Relaxed crystal structures

Al2SnO4 (Ama2), relaxed in r2SCAN:
{"group": "Ama2", "cell": {"a": 8.311, "b": 9.404, "c": 5.036}, "sites": [["Al", "8c", 0.0533, 0.1704, 0], ["Sn", "4b", 0.25, 0.051, 0.4803], ["O", "4a", 0, 0, 0.0947], ["O", "4b", 0.25, 0.1839, 0.1405], ["O", "8c", 0.0666, 0.1977, 0.6534]]}

Sn2P2O7 (P21/c), relaxed in r2SCANh:
{"group": "P2_1/c", "cell": {"a": 5.232, "b": 9.627, "c": 7.47, "beta": 115.35}, "sites": [["Sn", "4e", 0.3539, 0.1178, 0.6435], ["P", "4e", 0.1155, 0.6075, 0.392], ["O", "2a", 0, 0, 0], ["O", "4e", 0.085, 0.2296, 0.1714], ["O", "4e", 0.1048, 0.5355, 0.2074], ["O", "4e", 0.4129, 0.6455, 0.5364]]}
